Relaxed structures: Pnma LaScO3(100) on P-43m Cu3NbS4(110)

1 cell of LaScO3(100) on 1 of Cu3NbS4(110), with [001] along [001]; the film is strained by −4.0% and −4.7% in the plane and +3.9% along its normal. The learned potential PET-MAD placed the film on the substrate, for up to three pairs of terminations. DFT then relaxed up to 6 Å on each side of the interface, with the rest of the substrate held and the rest of the film rigid, and the same atoms of each slab alone.

The interface (15 Cu, 14 La, 5 Nb, 42 O, 20 S and 14 Sc atoms), relaxed in r2SCAN+rVV10:
110
Lattice="5.4478 0 0 0 7.7043 0 0 0 53.76" pbc="T T F"
S 4.175 4.192 6.565
Cu 2.966 5.982 7.004
Nb 2.737 3.847 8.387
S 1.358 2.036 8.455
Cu 0.012 3.936 8.489
S 1.399 5.806 8.561
S 4.035 3.815 10.307
S 4.059 0.001 10.424
Cu 2.665 1.929 10.357
Cu 2.767 5.737 10.414
Cu 0 0 12.307
Nb 2.724 0 12.307
S 1.389 1.887 12.307
S 1.389 5.817 12.307
S 4.059 0 14.194
Cu 2.724 1.926 14.233
Cu 2.724 5.778 14.233
S 4.059 3.852 14.271
S 1.389 1.965 16.159
Cu 0 3.852 16.159
Nb 2.724 3.852 16.159
S 1.389 5.74 16.159
S 4.059 3.852 18.046
S 4.059 0 18.124
Cu 2.724 1.926 18.085
Cu 2.724 5.778 18.085
Cu 0 0 20.011
Nb 2.724 0 20.011
S 1.389 1.887 20.011
S 1.389 5.817 20.011
Cu 2.791 5.729 21.882
S 4.06 7.694 21.898
Cu 2.677 1.908 21.974
S 3.99 3.796 21.988
S 1.242 5.703 23.596
Cu 5.411 3.734 23.761
S 1.392 1.945 23.869
Nb 2.677 3.833 23.93
S 4.132 3.79 25.725
Cu 1.209 5.338 25.675
O 1.377 0.572 27.435
O 1.34 4.816 27.412
La 2.242 2.628 27.892
O 4.414 6.535 28.031
Sc 5.095 0.662 28.434
Sc 5.008 4.668 28.413
O 5.384 2.667 28.5
La 2.239 6.559 28.731
O 3.295 4.207 29.546
O 3.317 1.131 29.557
O 0.545 0.37 30.208
O 0.528 4.967 30.183
La 4.842 2.673 30.975
O 2.759 6.523 31.169
Sc 2.224 4.588 31.349
Sc 2.235 0.755 31.37
O 1.668 2.672 31.584
La 5.023 6.518 31.774
O 3.872 1.131 32.587
O 3.869 4.216 32.579
O 1.147 0.356 33.169
O 1.151 4.988 33.171
La 2.295 2.672 34.027
O 4.39 6.524 34.161
Sc 4.941 0.747 34.38
Sc 4.942 4.598 34.38
O 0.046 2.673 34.599
La 2.141 6.525 34.733
O 3.288 1.137 35.59
O 3.287 4.207 35.591
O 0.566 0.356 36.175
O 0.562 4.987 36.177
La 4.866 2.673 37.034
O 2.77 6.525 37.167
Sc 2.219 0.747 37.386
Sc 2.218 4.598 37.385
O 1.667 2.672 37.605
La 5.02 6.525 37.739
O 3.873 1.136 38.596
O 3.872 4.208 38.596
O 1.147 0.356 39.18
O 1.151 4.988 39.182
La 2.295 2.672 40.039
O 4.39 6.524 40.173
Sc 4.941 0.747 40.391
Sc 4.942 4.598 40.391
O 0.046 2.673 40.611
La 2.141 6.525 40.744
O 3.288 1.137 41.601
O 3.287 4.207 41.602
O 0.566 0.356 42.186
O 0.562 4.987 42.188
La 4.868 2.674 43.024
O 2.778 6.526 43.161
Sc 2.207 0.742 43.408
Sc 2.206 4.606 43.408
O 1.683 2.674 43.618
La 5.055 6.526 43.74
O 3.899 1.056 44.58
O 3.898 4.286 44.581
O 1.074 0.358 45.135
O 1.073 4.987 45.137
La 2.182 2.675 46.097
Sc 4.781 0.801 46.385
Sc 4.781 4.547 46.385
O 5.42 2.674 46.763
La 2.044 6.527 46.801
O 5.015 6.527 46.872
O 2.99 0.851 47.272
O 2.99 4.496 47.272

The strained slab of Pnma LaScO3(100) alone (14 La, 42 O and 14 Sc atoms), relaxed in r2SCAN+rVV10:
70
Lattice="5.4478 0 0 0 7.7043 0 0 0 33.6" pbc="T T F"
O 1.427 0.641 6.903
O 1.427 4.699 6.903
La 2.353 2.67 7.394
O 4.911 2.67 7.406
O 4.445 6.522 7.399
Sc 5.084 0.678 7.785
Sc 5.084 4.662 7.785
La 2.24 6.522 8.091
O 3.348 1.113 9.039
O 3.348 4.228 9.039
O 0.531 0.431 9.587
O 0.531 4.909 9.587
La 4.806 2.67 10.412
O 2.728 6.522 10.583
Sc 2.213 0.75 10.773
Sc 2.213 4.59 10.773
O 1.648 2.67 10.986
La 5.004 6.522 11.157
O 3.853 1.138 12.002
O 3.855 4.202 12.001
O 1.123 0.353 12.577
O 1.127 4.985 12.579
La 2.271 2.67 13.435
O 4.366 6.522 13.569
Sc 4.917 0.745 13.788
Sc 4.918 4.595 13.787
O 0.022 2.67 14.007
La 2.117 6.522 14.141
O 3.264 1.135 14.998
O 3.263 4.204 14.999
O 0.542 0.353 15.583
O 0.538 4.985 15.585
La 4.842 2.67 16.442
O 2.747 6.522 16.575
Sc 2.195 0.744 16.794
Sc 2.194 4.596 16.793
O 1.643 2.67 17.013
La 4.996 6.522 17.147
O 3.849 1.134 18.004
O 3.848 4.205 18.004
O 1.123 0.353 18.588
O 1.127 4.985 18.59
La 2.271 2.67 19.447
O 4.366 6.522 19.581
Sc 4.917 0.745 19.799
Sc 4.918 4.595 19.799
O 0.022 2.67 20.018
La 2.117 6.522 20.152
O 3.264 1.135 21.009
O 3.263 4.204 21.01
O 0.542 0.353 21.594
O 0.538 4.985 21.596
La 4.844 2.672 22.432
O 2.754 6.523 22.569
Sc 2.183 0.74 22.816
Sc 2.182 4.604 22.816
O 1.659 2.671 23.026
La 5.031 6.524 23.148
O 3.875 1.054 23.988
O 3.874 4.283 23.988
O 1.05 0.356 24.543
O 1.049 4.985 24.545
La 2.158 2.673 25.505
Sc 4.757 0.799 25.793
Sc 4.757 4.544 25.793
O 5.396 2.671 26.171
La 2.02 6.525 26.209
O 4.991 6.524 26.28
O 2.966 0.849 26.68
O 2.966 4.493 26.68
